Relaxed structures: P42/nmc ZrO2(001) on P-4m2 Si3Ge(110) [diamond structure (100)]

5 cells of ZrO2(001) on 2 of Si3Ge(110), with [2-10] along [1-1-1]; the film is strained by −3.3% and −3.8% in the plane and +1.9% along its normal. The learned potential PET-MAD placed the film on the substrate, for up to three pairs of terminations. DFT then relaxed up to 6 Å on each side of the interface, with the rest of the substrate held and the rest of the film rigid, and the same atoms of each slab alone.

The interface (18 Ge, 8 H, 70 O, 54 Si and 35 Zr atoms), relaxed in r2SCAN+rVV10:
185
Lattice="5.4703 5.496 0 -5.4703 5.496 0 0 0 57.6" pbc="T T F"
H -0.571 2.248 6.778
H -2.29 6.045 6.784
H 3.181 6.045 6.784
H -0.571 7.744 6.778
Si -1.432 6.9 7.651
Si 4.038 6.9 7.651
H -4.695 4.767 8.03
H 0.775 4.768 8.03
H -3.507 3.562 8.164
H 1.963 3.562 8.164
Ge -0.071 0.074 9.013
Ge -0.071 5.57 9.013
Si -2.695 2.713 9.071
Si -2.695 8.209 9.071
Si 1.348 1.402 10.385
Si -1.345 4.102 10.385
Si 1.348 6.898 10.385
Si -1.345 9.598 10.385
Ge -2.741 5.493 11.749
Ge 2.729 5.493 11.749
Si 0.007 2.755 11.765
Si 0.007 8.251 11.765
Si -1.372 1.408 13.12
Si 1.374 4.09 13.129
Si -1.372 6.904 13.12
Si 1.374 9.586 13.129
Ge 0 0 14.493
Si -2.735 2.748 14.493
Si 2.735 2.748 14.493
Ge 0 5.496 14.493
Si 1.368 1.401 15.861
Si -1.368 4.095 15.861
Si 1.368 6.897 15.861
Si -1.368 9.591 15.861
Si 0 2.748 17.228
Ge -2.735 5.496 17.228
Ge 2.735 5.496 17.228
Si 0 8.244 17.228
Si -1.368 1.401 18.596
Si 1.368 4.095 18.596
Si -1.368 6.897 18.596
Si 1.368 9.591 18.596
Ge 0 0 19.963
Si -2.735 2.748 19.963
Si 2.735 2.748 19.963
Ge 0 5.496 19.963
Si 1.368 1.401 21.331
Si -1.368 4.095 21.331
Si 1.368 6.897 21.331
Si -1.368 9.591 21.331
Si 0 2.748 22.698
Ge -2.735 5.496 22.698
Ge 2.735 5.496 22.698
Si 0 8.244 22.698
Si -1.368 1.401 24.066
Si 1.368 4.095 24.066
Si -1.368 6.897 24.066
Si 1.368 9.591 24.066
Ge 0 0 25.433
Si -2.735 2.748 25.433
Si 2.735 2.748 25.433
Ge 0 5.496 25.433
Si 1.369 1.385 26.829
Si -1.359 4.117 26.789
Si 1.374 6.892 26.846
Si -1.377 9.582 26.782
Si -0.058 2.728 28.152
Ge 2.718 5.4 28.199
Ge -2.676 5.51 28.211
Si -0.004 8.307 28.186
Si 4.055 6.861 29.52
Si 1.293 4.01 29.595
Si -4.084 4.129 29.578
Si -1.296 6.933 29.605
Ge 0.498 0.589 30.832
Si 2.33 7.81 30.888
Si 2.964 2.982 30.962
Ge 0.067 5.532 30.98
Si -1.768 4.011 31.64
Si 4.493 4.615 31.816
O -2.951 7.988 32.596
O -3.007 4.65 32.694
O 3.381 5.597 32.797
O -0.713 3.43 32.873
O -0.147 7.177 33.13
Zr 0.966 8.664 33.532
Zr -1.397 1.762 33.807
Zr -0.091 5.278 33.836
Zr -3.414 6.332 33.763
Zr 3.29 3.881 34.041
O 0.359 1.319 34.653
O 1.497 4.492 34.772
O 2.426 7.826 34.794
O -1.797 5.69 34.851
O -0.544 8.872 35.084
O -3.976 4.693 35.283
O -0.774 3.399 35.439
O 3.715 5.631 35.408
O -2.879 7.824 35.384
O 0.36 6.492 35.602
Zr 0.899 2.947 36.448
Zr -2.38 4.063 36.405
Zr 2.078 6.224 36.501
Zr -1.208 7.279 36.516
Zr -0.12 10.544 36.509
O 0.422 1.262 37.467
O 1.539 4.544 37.522
O 2.606 7.893 37.516
O -1.786 5.62 37.563
O -0.698 8.947 37.613
O -3.994 4.567 38.026
O -0.636 3.447 38.073
O 3.704 5.668 38.064
O 0.427 6.758 38.099
O -2.868 7.844 38.066
Zr -1.225 1.811 39.131
Zr 3.151 4.01 39.131
Zr -0.131 5.109 39.131
Zr -3.413 6.208 39.131
Zr 0.963 8.406 39.131
O 0.416 1.263 40.208
O 1.51 4.561 40.208
O -1.772 5.66 40.208
O 2.604 7.858 40.208
O -0.678 8.957 40.208
O -0.677 3.462 40.706
O -3.959 4.561 40.706
O 3.699 5.661 40.706
O 0.417 6.76 40.706
O -2.865 7.859 40.706
Zr 0.962 2.909 41.783
Zr -2.32 4.008 41.783
Zr 2.056 6.207 41.783
Zr -1.226 7.306 41.783
Zr -0.132 10.604 41.783
O 0.415 1.262 42.856
O 1.509 4.559 42.856
O -1.773 5.658 42.856
O 2.603 7.857 42.856
O -0.679 8.956 42.856
O -0.68 3.461 43.358
O -3.962 4.56 43.358
O 3.696 5.659 43.358
O 0.414 6.759 43.358
O -2.868 7.858 43.358
Zr -1.225 1.811 44.429
Zr 3.151 4.01 44.429
Zr -0.131 5.109 44.429
Zr -3.413 6.208 44.429
Zr 0.963 8.406 44.429
O 0.417 1.266 45.484
O 1.511 4.564 45.484
O -1.771 5.663 45.484
O 2.605 7.861 45.484
O -0.677 8.96 45.484
O -0.676 3.463 46.047
O -3.958 4.563 46.047
O 3.7 5.662 46.047
O 0.418 6.761 46.047
O -2.864 7.86 46.047
Zr 0.96 2.905 47.097
Zr -2.322 4.004 47.097
Zr 2.054 6.203 47.097
Zr -1.228 7.302 47.097
Zr -0.134 10.6 47.097
O 0.426 1.254 48.117
O 1.52 4.551 48.117
O -1.762 5.651 48.117
O 2.614 7.849 48.117
O -0.668 8.948 48.117
O -0.667 3.452 48.795
O -3.949 4.551 48.795
O 3.709 5.651 48.795
O 0.427 6.75 48.795
O -2.855 7.849 48.795
Zr -1.214 1.803 49.789
Zr 3.162 4.001 49.789
Zr -0.12 5.101 49.789
Zr -3.402 6.2 49.789
Zr 0.974 8.398 49.789
O 0.426 1.252 50.796
O 1.52 4.55 50.796
O -1.762 5.649 50.796
O 2.614 7.847 50.796
O -0.668 8.947 50.796

The strained slab of P42/nmc ZrO2(001) alone (70 O and 35 Zr atoms), relaxed in r2SCAN+rVV10:
105
Lattice="5.4703 5.496 0 -5.4703 5.496 0 0 0 32" pbc="T T F"
O -0.667 3.445 6.99
O -3.95 4.544 6.99
O 3.709 5.643 6.99
O 0.427 6.742 6.99
O -2.855 7.841 6.99
Zr -1.213 1.795 7.981
Zr 3.163 3.993 7.981
Zr -0.119 5.092 7.981
Zr -3.401 6.192 7.981
Zr 0.975 8.39 7.981
O 0.429 1.247 8.982
O 1.523 4.544 8.982
O -1.759 5.644 8.982
O 2.617 7.842 8.982
O -0.665 8.941 8.982
O -0.665 3.445 9.66
O -3.947 4.544 9.66
O 3.711 5.644 9.66
O 0.429 6.743 9.66
O -2.853 7.842 9.66
Zr 0.975 2.892 10.686
Zr -2.307 3.992 10.686
Zr 2.069 6.19 10.686
Zr -1.213 7.289 10.686
Zr -0.119 10.587 10.686
O 0.427 1.244 11.731
O 1.521 4.542 11.731
O -1.761 5.641 11.731
O 2.616 7.84 11.731
O -0.667 8.939 11.731
O -0.667 3.443 12.296
O -3.949 4.542 12.296
O 3.709 5.641 12.296
O 0.427 6.74 12.296
O -2.855 7.839 12.296
Zr -1.213 1.793 13.349
Zr 3.163 3.991 13.349
Zr -0.119 5.091 13.349
Zr -3.401 6.19 13.349
Zr 0.975 8.388 13.349
O 0.428 1.245 14.426
O 1.523 4.542 14.426
O -1.76 5.641 14.426
O 2.617 7.84 14.426
O -0.666 8.939 14.426
O -0.665 3.444 14.924
O -3.947 4.543 14.924
O 3.711 5.642 14.924
O 0.429 6.742 14.924
O -2.853 7.841 14.924
Zr 0.974 2.891 16.001
Zr -2.308 3.99 16.001
Zr 2.068 6.189 16.001
Zr -1.214 7.288 16.001
Zr -0.12 10.585 16.001
O 0.427 1.243 17.074
O 1.521 4.541 17.074
O -1.761 5.64 17.074
O 2.616 7.838 17.074
O -0.667 8.938 17.074
O -0.668 3.443 17.576
O -3.95 4.542 17.576
O 3.708 5.641 17.576
O 0.426 6.74 17.576
O -2.856 7.839 17.576
Zr -1.213 1.793 18.647
Zr 3.163 3.991 18.647
Zr -0.119 5.091 18.647
Zr -3.401 6.19 18.647
Zr 0.975 8.388 18.647
O 0.429 1.248 19.701
O 1.523 4.545 19.701
O -1.759 5.644 19.701
O 2.617 7.843 19.701
O -0.665 8.942 19.701
O -0.664 3.445 20.265
O -3.946 4.545 20.265
O 3.712 5.644 20.265
O 0.43 6.743 20.265
O -2.852 7.842 20.265
Zr 0.972 2.887 21.315
Zr -2.31 3.986 21.315
Zr 2.067 6.185 21.315
Zr -1.216 7.284 21.315
Zr -0.122 10.581 21.315
O 0.439 1.236 22.335
O 1.533 4.533 22.335
O -1.75 5.632 22.335
O 2.627 7.831 22.335
O -0.655 8.93 22.335
O -0.655 3.434 23.012
O -3.937 4.533 23.012
O 3.721 5.632 23.012
O 0.439 6.731 23.012
O -2.843 7.831 23.012
Zr -1.202 1.785 24.006
Zr 3.174 3.983 24.006
Zr -0.108 5.082 24.006
Zr -3.39 6.182 24.006
Zr 0.986 8.38 24.006
O 0.438 1.234 25.014
O 1.533 4.532 25.014
O -1.75 5.631 25.014
O 2.627 7.829 25.014
O -0.656 8.928 25.014
